Relaxed structures: Mo(110) on N-ended Ta2N(0001) (ε-Fe2N structure)

The metal film is strained to fit the substrate, and the learned potential PET-MAD placed it. DFT then relaxed the substrate's upper half and the film's two nearest planes, with the rest of the film rigid.

The substrate's slab alone (18 N and 36 Ta atoms), relaxed in r2SCAN+rVV10:
54
Lattice="5.2789 0 0 2.6395 13.7151 0 0 0 27.5533" pbc="T T F"
Ta 1.843 -0.001 5.504
Ta 4.36 1.595 5.501
Ta 1.722 2.978 5.5
Ta 4.483 4.571 5.504
Ta 1.721 6.167 5.501
Ta 4.362 7.549 5.5
Ta 1.843 9.143 5.504
Ta 4.36 10.739 5.501
Ta 7.001 12.121 5.5
N 0.001 0 6.625
N 2.64 4.572 6.625
N 5.28 9.144 6.625
Ta 3.531 0 7.868
Ta 0.874 1.514 7.87
Ta 3.513 3.058 7.87
Ta 0.892 4.572 7.868
Ta 3.513 6.085 7.87
Ta 6.153 7.63 7.87
Ta 3.531 9.143 7.868
Ta 6.153 10.657 7.87
Ta 3.513 12.202 7.87
N 2.639 1.524 9.115
N 5.279 3.048 9.115
N 5.279 6.096 9.115
N 2.639 7.62 9.115
N 2.639 10.667 9.115
N 5.279 12.191 9.115
Ta 1.77 0 10.377
Ta 4.394 1.531 10.377
Ta 1.754 3.039 10.378
Ta 4.409 4.572 10.377
Ta 1.755 6.103 10.377
Ta 4.393 7.611 10.378
Ta 1.77 9.143 10.377
Ta 4.394 10.675 10.377
Ta 7.033 12.182 10.378
N 0 -0.001 11.552
N 2.639 4.571 11.552
N 5.279 9.143 11.552
Ta 3.473 0 12.803
Ta 0.902 1.562 12.803
Ta 3.542 3.008 12.804
Ta 6.112 4.572 12.803
Ta 3.542 6.134 12.803
Ta 6.182 7.58 12.804
Ta 3.473 9.144 12.803
Ta 6.181 10.705 12.803
Ta 3.542 12.152 12.804
N 2.639 1.524 13.728
N 5.28 3.047 13.728
N 5.279 6.096 13.728
N 2.64 7.619 13.728
N 2.639 10.668 13.728
N 5.279 12.191 13.728

The strained film alone (40 Mo atoms), relaxed in r2SCAN+rVV10:
40
Lattice="5.2789 0 0 2.6395 13.7151 0 0 0 27.5533" pbc="T T F"
Mo 2.884 1.091 16.127
Mo 5.259 2.462 16.127
Mo 2.356 3.834 16.127
Mo 4.731 5.205 16.127
Mo 1.828 6.577 16.127
Mo 4.203 7.948 16.127
Mo 6.579 9.32 16.127
Mo 3.675 10.691 16.127
Mo 6.051 12.063 16.127
Mo 3.148 13.434 16.127
Mo 4.336 0.404 18.212
Mo 1.432 1.776 18.212
Mo 3.808 3.147 18.212
Mo 0.904 4.519 18.212
Mo 3.28 5.89 18.213
Mo 5.655 7.262 18.212
Mo 2.752 8.633 18.212
Mo 5.127 10.005 18.212
Mo 2.224 11.376 18.212
Mo 4.6 12.748 18.212
Mo 2.884 1.09 20.411
Mo 5.26 2.462 20.411
Mo 2.356 3.833 20.411
Mo 4.732 5.205 20.411
Mo 1.829 6.576 20.411
Mo 4.204 7.948 20.411
Mo 6.58 9.319 20.411
Mo 3.676 10.691 20.411
Mo 6.052 12.062 20.411
Mo 3.148 13.434 20.411
Mo 4.336 0.405 22.634
Mo 1.433 1.776 22.634
Mo 3.808 3.148 22.634
Mo 0.905 4.519 22.634
Mo 3.28 5.891 22.634
Mo 5.656 7.262 22.634
Mo 2.752 8.634 22.634
Mo 5.128 10.005 22.634
Mo 2.224 11.377 22.634
Mo 4.6 12.748 22.634
